Relaxed structures from a DFT study of gaseous Ir(C2H4); name: (ethylene)iridium

They can include metastable forms and fragments. An ion may have rearranged or come apart. Learned potentials proposed many of the starting structures.

The neutral form of Ir(C2H4) (2 C, 4 H and 1 Ir atoms, doublet), relaxed in ωB97X-D3(BJ):
7
pbc="F F F"
Ir -1.137 -1.266 -0.471
C 0.375 -0.346 0.519
C -0.205 0.535 -0.449
H 0.159 -0.207 1.577
H 1.343 -0.803 0.325
H 0.324 0.745 -1.377
H -0.859 1.342 -0.125

The cation of Ir(C2H4) (2 C, 4 H and 1 Ir atoms, charge +1, triplet), relaxed in ωB97X-D3(BJ):
7
pbc="F F F"
Ir -0.204 -0.762 1.607
C -0.249 0.677 0.095
C 0.288 -0.529 -0.408
H 0.412 1.5 0.361
H -1.282 0.945 -0.118
H 1.364 -0.638 -0.53
H -0.33 -1.194 -1.007

The anion of Ir(C2H4) (2 C, 4 H and 1 Ir atoms, charge -1, singlet), relaxed in ωB97X-D3(BJ):
7
pbc="F F F"
Ir -1.239 -1.276 0.187
C 0.314 -0.265 -0.61
C -0.186 0.396 0.591
H 0.134 0.199 -1.585
H 1.285 -0.769 -0.572
H -0.728 1.342 0.489
H 0.421 0.373 1.501
